Relaxed structures from a DFT study of interstitial C near the interface of SiO2 on the polar faces of 4H-SiC

They can include metastable forms and reference structures, such as a clean host or a free molecule. Learned potentials proposed many of the starting structures, and made any amorphous part.

A periodic cell (C183H16O126Si240, charge -2), relaxed in HSE06:
565
Lattice="10.6704 11.089 0 -11.524 11.089 0 -0.8096 0.6209 25.9901" pbc="T T T"
C 4.061 4.638 0.5
C 3.633 15.722 0.509
C 3.169 7.629 0.629
C -6.59 12.724 0.633
C 2.741 18.71 0.625
C 1.884 2.381 0.75
C 0.97 5.301 0.725
C -4.937 6.858 0.699
C 6.156 6.867 0.701
C -2.819 9.026 0.7
C 8.272 9.033 0.706
C -8.782 10.559 0.749
C -3.557 12.133 0.722
C 7.536 12.136 0.74
C 4.509 12.722 0.658
C 0.543 16.388 0.73
C -1.086 3.053 0.793
C -1.912 6.066 0.813
C 0.185 8.288 0.812
C -5.79 9.813 0.769
C 5.306 9.819 0.79
C 2.319 10.562 0.77
C -0.669 11.199 0.771
C 10.42 11.202 0.767
C 1.462 13.47 0.771
C -1.506 14.141 0.792
C -4.489 14.983 0.765
C 6.606 14.978 0.787
C -2.339 17.158 0.802
C -0.251 19.377 0.797
Si 2.753 5.856 1.172
Si -7.899 13.988 1.223
Si 3.201 13.986 1.246
Si 2.324 16.94 1.179
Si -6.217 8.082 1.326
Si 4.876 8.088 1.339
Si -4.061 10.323 1.267
Si 7.034 10.328 1.283
Si -7.062 11.041 1.347
Si -4.924 13.266 1.335
Si -5.785 16.222 1.29
Si 5.31 16.217 1.302
Si 1.461 19.906 1.335
Si 0.605 3.578 1.385
Si -2.36 4.32 1.402
Si -0.225 6.583 1.446
Si -3.243 7.32 1.356
Si 1.895 8.819 1.354
Si -1.114 9.498 1.386
Si 4.035 11.044 1.374
Si -10.067 11.75 1.376
Si 1.033 11.751 1.394
Si 6.171 13.265 1.364
Si 0.181 14.668 1.397
Si -2.786 15.412 1.386
Si -0.654 17.674 1.441
Si -3.67 18.412 1.353
Si -1.543 20.589 1.383
Si -1.889 12.45 1.497
Si 9.206 12.455 1.506
C 2.752 5.85 3.113
C -7.905 13.993 3.136
C 2.324 16.93 3.125
C -3.221 7.319 3.235
C -6.213 8.063 3.197
C 4.878 8.074 3.218
C 1.906 8.807 3.236
C -4.058 10.308 3.174
C 7.036 10.313 3.196
C -7.063 11.031 3.215
C 4.036 11.037 3.248
C -10.059 11.756 3.245
C -4.924 13.243 3.209
C 6.169 13.24 3.244
C 3.195 13.987 3.168
C -2.785 15.453 3.25
C -5.793 16.208 3.18
C 5.302 16.198 3.197
C -3.647 18.41 3.232
C 1.469 19.89 3.211
C 0.615 3.608 3.253
C -2.361 4.357 3.269
C -0.221 6.571 3.294
C -1.098 9.52 3.262
C 1.043 11.757 3.267
C -1.916 12.472 3.322
C 9.177 12.477 3.337
C 0.193 14.697 3.268
C -0.649 17.661 3.289
C -1.524 20.611 3.26
Si 2.335 4.134 3.8
Si 4.449 6.341 3.822
Si -4.508 8.574 3.836
Si 6.593 8.572 3.841
Si -7.495 9.288 3.829
Si -5.347 11.517 3.832
Si -8.342 12.27 3.829
Si -6.212 14.482 3.815
Si 1.914 15.215 3.829
Si 4.022 17.429 3.826
Si 0.215 1.896 3.923
Si -0.65 4.842 3.898
Si -3.659 5.595 3.861
Si 1.498 7.073 3.855
Si -1.517 7.804 3.895
Si 3.607 9.307 3.872
Si 0.617 10.026 3.888
Si -2.374 10.751 3.901
Si 8.729 10.751 3.906
Si 5.746 11.518 3.869
Si 2.758 12.268 3.865
Si -0.218 12.983 3.928
Si -3.214 13.726 3.866
Si 7.874 13.722 3.899
Si 4.884 14.476 3.85
Si -1.079 15.935 3.895
Si -4.086 16.684 3.853
Si 1.069 18.162 3.853
Si -1.941 18.895 3.893
Si 0.196 21.116 3.88
C 2.33 4.145 5.687
C -3.654 5.597 5.748
C 4.455 6.345 5.723
C 1.494 7.078 5.745
C -4.51 8.57 5.732
C 6.592 8.566 5.736
C -7.499 9.263 5.688
C -5.348 11.509 5.702
C -8.34 12.268 5.708
C -3.203 13.73 5.723
C -6.207 14.482 5.693
C 4.888 14.467 5.745
C 1.917 15.213 5.734
C -4.08 16.687 5.74
C 4.029 17.428 5.724
C 1.066 18.16 5.743
C 0.208 1.899 5.792
C -0.652 4.849 5.772
C -1.514 7.808 5.772
C 3.608 9.304 5.761
C 0.619 10.03 5.776
C -2.378 10.757 5.777
C 8.728 10.756 5.781
C 5.745 11.505 5.756
C 2.757 12.261 5.762
C -0.228 12.985 5.797
C 7.874 13.721 5.774
C -1.08 15.941 5.767
C -1.937 18.899 5.771
C 0.202 21.122 5.77
Si -7.07 10.98 6.282
Si -4.914 13.244 6.303
Si -7.921 14.008 6.317
Si 0.652 3.63 6.387
Si -2.366 4.363 6.379
Si 2.762 5.843 6.38
Si -0.215 6.579 6.375
Si -3.238 7.334 6.368
Si -6.217 8.069 6.375
Si 4.886 8.065 6.374
Si -9.181 8.798 6.392
Si 1.906 8.799 6.393
Si -1.094 9.535 6.404
Si -4.095 10.289 6.401
Si 7.02 10.277 6.399
Si 4.038 11.025 6.394
Si -10.022 11.763 6.408
Si 1.051 11.758 6.408
Si -1.954 12.487 6.393
Si 9.163 12.486 6.391
Si 6.163 13.225 6.381
Si 3.187 13.981 6.39
Si 0.211 14.717 6.384
Si -2.795 15.447 6.371
Si -5.794 16.195 6.359
Si 5.303 16.2 6.364
Si 2.337 16.934 6.385
Si -0.64 17.667 6.375
Si -3.656 18.415 6.366
Si -1.503 20.624 6.405
C -7.082 10.936 8.087
C -4.913 13.255 8.134
C -0.21 6.585 8.246
C -3.239 7.34 8.239
C -7.914 14.024 8.165
C -2.794 15.447 8.245
C -5.795 16.206 8.244
C 5.304 16.198 8.242
C -0.637 17.671 8.246
C -3.658 18.423 8.238
C 0.671 3.623 8.264
C -2.357 4.358 8.252
C 2.762 5.846 8.276
C -6.209 8.07 8.267
C 4.889 8.065 8.265
C -9.183 8.802 8.279
C 1.906 8.801 8.279
C -1.093 9.54 8.283
C -4.096 10.298 8.291
C 7.02 10.28 8.286
C 4.036 11.021 8.285
C -10.021 11.771 8.296
C 1.046 11.761 8.293
C -1.972 12.484 8.264
C 9.164 12.482 8.258
C 6.161 13.213 8.258
C 3.188 13.972 8.284
C 0.215 14.716 8.257
C 2.335 16.93 8.278
C -1.501 20.63 8.284
Si -6.648 12.691 8.611
Si -1.935 6.122 8.825
Si -4.542 14.931 8.831
Si 6.572 14.947 8.835
Si -2.359 17.197 8.828
Si -1.032 3.107 8.851
Si 1.06 5.344 8.912
Si -4.941 6.839 8.891
Si -7.903 7.575 8.92
Si 3.188 7.565 8.917
Si 0.193 8.306 8.902
Si -2.818 9.063 8.908
Si -5.816 9.839 8.938
Si 5.313 9.783 8.921
Si 2.328 10.526 8.915
Si -8.713 10.556 8.929
Si -11.732 11.274 8.913
Si -0.684 11.276 8.91
Si -3.721 12.034 8.939
Si 7.461 12.007 8.915
Si 4.46 12.74 8.938
Si -9.538 13.484 8.945
Si 1.481 13.491 8.923
Si -1.494 14.192 8.851
Si -7.487 15.683 8.91
Si 3.609 15.698 8.916
Si 0.628 16.435 8.909
Si -5.357 17.916 8.893
Si -0.212 19.392 8.902
Si -3.215 20.136 8.903
C -6.741 12.248 10.22
C -1.03 3.094 10.711
C -1.933 6.122 10.671
C -1.473 14.18 10.713
C -4.539 14.922 10.693
C 6.565 14.926 10.683
C -2.363 17.198 10.676
C 1.053 5.347 10.822
C -4.928 6.806 10.786
C -7.905 7.55 10.828
C 3.191 7.577 10.822
C 0.192 8.299 10.79
C -2.807 9.052 10.799
C 5.314 9.783 10.822
C -8.794 10.474 10.827
C 2.327 10.529 10.8
C -11.748 11.279 10.802
C -0.676 11.278 10.801
C 7.462 12.008 10.822
C 1.482 13.497 10.826
C -7.499 15.709 10.832
C 3.615 15.688 10.82
C 0.626 16.424 10.815
C -5.357 17.913 10.789
C -0.237 19.367 10.79
C -3.221 20.132 10.794
C -5.784 9.721 10.854
C -3.677 12.034 10.863
C 4.459 12.735 10.863
C -9.574 13.508 10.864
Si -2.355 4.352 11.088
Si -2.8 15.434 11.107
Si -1.493 1.423 11.449
Si -5.32 5.081 11.385
Si -0.257 6.562 11.395
Si -3.22 7.303 11.383
Si 1.895 8.805 11.414
Si -1.093 9.545 11.394
Si -4.11 10.284 11.449
Si 7.028 10.276 11.434
Si -10.012 11.757 11.418
Si 1.039 11.766 11.404
Si 6.188 13.246 11.444
Si -5.759 16.161 11.397
Si 2.338 16.925 11.45
Si -0.685 17.645 11.39
Si -3.639 18.383 11.383
Si 1.464 19.869 11.437
Si -1.496 20.632 11.389
Si 0.624 3.618 11.467
Si 2.763 5.85 11.458
Si -6.194 8.035 11.482
Si 4.903 8.056 11.459
Si -7.07 10.998 11.469
Si 4.025 10.996 11.473
Si -1.954 12.517 11.466
C -6.618 12.881 11.526
Si 3.177 13.985 11.493
Si 0.174 14.708 11.452
Si -4.883 13.296 11.638
Si -7.943 14.063 11.693
C -2.356 4.336 12.811
C -2.781 15.413 12.837
C -5.278 5.067 13.268
C -0.286 6.534 13.297
C -3.198 7.266 13.281
C 1.877 8.805 13.288
C -1.083 9.559 13.265
C -4.081 10.276 13.341
C 7.026 10.276 13.323
C -10.034 11.765 13.282
C 1.055 11.767 13.262
C -5.702 16.169 13.292
C -0.706 17.62 13.288
C -3.616 18.358 13.278
C 1.449 19.858 13.316
C -1.501 20.646 13.259
C -1.507 1.45 13.428
C 0.559 3.631 13.427
C 2.775 5.869 13.373
C -6.182 8.025 13.428
C 4.92 8.056 13.402
C 4.026 10.978 13.397
C -1.926 12.542 13.447
C 6.201 13.258 13.376
C 0.144 14.714 13.404
C 2.359 16.931 13.355
C -7.089 10.91 13.483
C 3.162 14.001 13.455
C -4.826 13.286 13.57
C -7.982 14.071 13.645
Si -0.904 4.791 13.842
Si -3.46 5.433 13.783
Si -1.505 7.814 13.841
Si -1.315 15.894 13.841
Si -3.872 16.526 13.801
Si -1.92 18.903 13.835
Si -2.734 2.877 13.865
Si -6.545 6.281 13.924
Si 4.55 6.299 13.925
Si 1.418 7.083 13.893
Si 6.668 8.521 13.95
Si -10.467 10.039 13.884
Si 0.614 10.049 13.879
Si -2.375 10.777 13.932
Si 8.738 10.772 13.92
Si 0.996 18.144 13.9
Si 0.236 1.869 13.997
Si -4.443 8.522 13.959
Si 3.557 9.216 14.022
Si -5.371 11.504 14.001
Si 5.75 11.513 13.957
Si -8.34 12.223 13.994
Si 2.739 12.231 13.953
Si -0.197 12.963 13.986
Si -3.13 13.983 13.962
Si -6.163 14.512 14.039
Si 4.928 14.491 13.951
Si 1.825 15.275 14.031
Si 2.218 4.223 14.117
Si -7.545 9.19 14.077
C -2.383 4.405 15.126
C -2.738 15.545 15.158
H 1.255 7.181 15.339
H 0.834 18.167 15.351
O -1.558 7.939 15.474
O -10.446 10.195 15.535
O 0.67 10.22 15.528
O -1.981 19.03 15.469
O -6.327 6.121 15.558
O 4.763 6.197 15.564
O -4.108 8.545 15.595
O 6.992 8.557 15.585
O 3.324 8.955 15.646
O -2.36 10.505 15.566
O 8.733 10.508 15.555
O -5.467 11.454 15.63
O 5.641 11.528 15.579
O -8.577 12.083 15.632
O 2.533 12.113 15.586
O 5.088 14.688 15.588
O 0.42 1.644 15.665
O 1.869 4.574 15.71
O -7.801 8.854 15.69
O 0.009 12.757 15.652
O -5.973 14.779 15.667
O 1.58 15.546 15.656
Si -2.616 8.994 16.117
Si -3.034 20.086 16.112
H -2.402 4.445 16.21
Si -10.005 11.61 16.223
Si 1.104 11.641 16.208
H -2.73 15.622 16.24
Si 4.75 15.967 16.515
Si -6.37 16.058 16.554
H -0.697 1.752 17.076
Si 2.349 5.185 17.127
O 2.405 6.798 17.13
Si -8.039 8.201 17.149
Si 3.07 8.275 17.106
Si 5.787 11.844 17.138
H -1.132 12.866 17.074
Si 1.973 16.18 17.097
O 2.006 17.791 17.148
Si -5.316 11.815 17.167
O -4.086 12.846 17.336
O 7.019 12.866 17.329
O 3.452 15.611 17.415
O -7.694 15.7 17.41
O -4.838 5.252 17.653
O -2.363 8.936 17.69
O 4.457 12.565 17.738
O -5.313 16.442 17.712
O -2.784 20.026 17.685
O -6.583 8.167 17.846
O 4.529 8.199 17.786
O -9.896 11.464 17.829
O 1.215 11.52 17.815
O -6.644 12.546 17.762
O -1.079 1.555 17.943
O -5.044 10.403 17.929
O 6.05 10.421 17.879
O -1.507 12.673 17.943
O -9.037 9.057 18.1
O 2.098 9.144 18.066
O 1.071 15.62 18.32
O 1.483 4.634 18.381
Si 8.181 13.246 18.381
Si -2.93 13.251 18.379
O -2.388 3.777 18.52
O -2.854 14.874 18.515
Si 5.561 9.078 18.641
O -2.159 6.479 18.718
Si -5.539 9.057 18.678
O -2.604 17.568 18.723
Si -2.719 7.986 18.936
Si -9.632 10.3 18.944
Si 1.475 10.353 18.934
Si -3.152 19.08 18.934
O -4.327 8.065 19.075
Si -6.988 13.309 19.146
Si 4.127 13.302 19.144
O -4.76 19.177 19.057
Si -5.232 5.032 19.246
O -8.55 13.705 19.274
O 2.564 13.669 19.308
Si -5.679 16.142 19.294
O -6.067 14.583 19.421
O 5.045 14.571 19.439
Si -2.415 5.072 19.49
Si -2.858 16.16 19.495
Si 1.877 3.72 19.668
H -6.28 5.933 19.714
O 0.067 10.038 19.652
Si 1.451 14.773 19.656
O -0.369 21.101 19.673
O 7.753 12.545 19.778
O -3.343 12.551 19.78
H -6.725 17.018 19.815
O -6.251 9.543 20.032
O 4.831 9.544 19.991
O -3.891 5.228 20.133
O 0.524 3.011 20.206
O -8.6 10.654 20.168
O 2.498 10.691 20.168
O 0.098 14.076 20.206
O -4.323 16.316 20.165
O -2.045 8.597 20.257
O 4.554 12.24 20.274
O -6.589 12.257 20.299
O -2.491 19.684 20.264
O -1.747 15.931 20.64
O -1.327 4.853 20.657
Si -7.056 10.767 20.683
Si 4.05 10.768 20.669
Si -1.005 9.694 20.808
Si -1.446 20.772 20.823
O 2.437 4.645 20.906
O 1.999 15.736 20.871
Si -0.524 3.601 21.301
O -1.85 10.978 21.312
O 9.239 10.973 21.323
Si -2.851 12.252 21.278
Si 8.243 12.252 21.28
Si -0.948 14.683 21.294
O -1.563 2.46 21.739
O -1.991 13.549 21.744
O 1.048 6.695 21.765
O 0.63 17.782 21.757
O -0.235 9.016 22.062
O -0.679 20.093 22.079
Si 1.647 5.246 22.19
O -6.594 10.695 22.236
O 4.514 10.684 22.22
O -4.178 12.022 22.198
O 6.916 12.029 22.203
Si 1.226 16.329 22.171
O 0.401 4.223 22.5
O -0.019 15.308 22.486
Si 0.194 7.639 22.763
Si -0.231 18.714 22.761
Si -5.474 11.536 23.066
Si 5.62 11.531 23.064
O -1.128 6.8 23.222
O -1.548 17.867 23.213
O 2.522 5.512 23.523
O 2.109 16.577 23.504
O -6.284 12.679 23.837
O 4.793 12.66 23.839
O 1.146 7.933 24.043
O 0.723 18.995 24.042
O -2.267 4.464 24.12
O -2.686 15.547 24.117
O -7.425 14.794 24.218
O 3.695 14.789 24.24
O -1.348 2.035 24.331
O -6.025 5.995 24.313
O -7.163 8.185 24.277
O 3.932 8.189 24.276
O -4.424 8.252 24.287
O -8.732 10.107 24.33
O 2.387 10.124 24.347
O -2.385 10.382 24.347
O -4.927 10.657 24.292
O 6.163 10.655 24.294
O 0.005 11.243 24.347
O -11.104 11.26 24.335
O -1.745 13.123 24.335
O -6.453 17.088 24.313
O -4.852 19.342 24.292
O -2.818 21.471 24.348
O -8.889 12.66 24.355
O 2.2 12.676 24.383
Si -1.509 5.88 24.489
Si -1.93 16.962 24.488
Si -7.848 16.269 24.614
Si 3.252 16.263 24.615
Si -7.446 13.298 24.746
Si -5.779 7.515 24.828
Si 5.314 7.52 24.829
Si -8.659 8.558 24.771
Si 2.44 8.57 24.775
Si -3.781 9.676 24.841
Si 7.311 9.679 24.846
Si 3.654 13.294 24.767
Si -9.602 11.321 24.902
Si 1.502 11.325 24.922
Si -1.458 11.628 24.903
Si 9.627 11.633 24.9
Si -2.305 3.125 25.066
Si -2.714 14.209 25.062
O -0.101 5.675 25.303
O -4.059 13.226 25.338
O -0.525 16.756 25.308
O -2.549 6.762 25.37
O 7.016 13.235 25.353
O -2.969 17.855 25.359
H 0.985 3.011 25.646
H -0.644 8.864 25.708
H -6.626 10.441 25.667
H 4.466 10.454 25.688
H 0.57 14.099 25.668
H -5.264 15.6 25.661
H 5.827 15.585 25.683
H -1.093 19.95 25.694
